Relaxed surfaces of RhTe2 (P-3m1)

Miller indices refer to the conventional cell with roughly a = 3.9 Å, c = 5.4 Å. A slab's termination, or an adsorbate's site, needn't be the most stable one. Unless it was free, the lattice is the bulk crystal's, which may come from another functional.

A (0001) slab with H added as an adsorbate (HRh6Te12), relaxed in RPBE with the first 9 atoms held:
19
Lattice="0 6.7923 0 -5.8823 3.3962 0 0 0 22.5355" pbc="T T F"
Te -1.961 1.132 5.72
Te -3.922 4.528 5.72
Te 0 4.528 5.72
Rh 0 0 7.174
Rh -1.961 3.396 7.174
Rh -3.922 6.792 7.174
Te -3.922 2.264 8.577
Te 0 2.264 8.577
Te -1.961 5.66 8.577
Te -3.919 4.527 11.511
Te 0 4.531 11.511
Te -1.963 7.923 11.511
Rh -2.025 3.433 12.959
Rh 0 6.718 12.959
Rh -3.858 6.829 12.959
Te 0 2.264 14.187
Te -3.922 2.264 14.425
Te -1.961 5.66 14.425
H 0 2.264 15.906

A (0001) slab with H added as an adsorbate (HRh6Te12), relaxed in RPBE with the first 9 atoms held:
19
Lattice="0 6.7923 0 -5.8823 3.3962 0 0 0 22.5355" pbc="T T F"
Te -1.961 1.132 5.72
Te -3.922 4.528 5.72
Te 0 4.528 5.72
Rh 0 0 7.174
Rh -1.961 3.396 7.174
Rh -3.922 6.792 7.174
Te -3.922 2.264 8.577
Te 0 2.264 8.577
Te -1.961 5.66 8.577
Te -1.908 1.109 11.529
Te -3.975 4.505 11.529
Te 0 4.583 11.518
Rh -1.96 3.405 12.87
Rh -3.923 6.801 12.87
Rh 0 6.791 13.146
Te -3.791 2.199 14.387
Te 0 2.409 14.38
Te -2.091 5.595 14.387
H 0 6.729 14.722

A (0001) slab with CH3 added as an adsorbate (CH3Rh6Te12), relaxed in RPBE with the first 9 atoms held:
22
Lattice="0 6.7923 0 -5.8823 3.3962 0 0 0 22.5355" pbc="T T F"
Te -1.961 1.132 5.72
Te -3.922 4.528 5.72
Te 0 4.528 5.72
Rh 0 0 7.174
Rh -1.961 3.396 7.174
Rh -3.922 6.792 7.174
Te -3.922 2.264 8.577
Te 0 2.264 8.577
Te -1.961 5.66 8.577
Te -1.95 1.128 11.495
Te -3.913 4.524 11.495
Te -5.872 7.919 11.495
Rh -1.952 3.327 12.945
Rh -5.817 3.423 12.945
Rh -3.967 6.82 12.945
Te -1.951 5.655 14.176
Te -3.912 2.259 14.401
Te -5.873 5.655 14.399
C -1.948 5.655 16.384
H -1.062 5.103 16.713
H -2.868 5.164 16.716
H -1.911 6.698 16.715
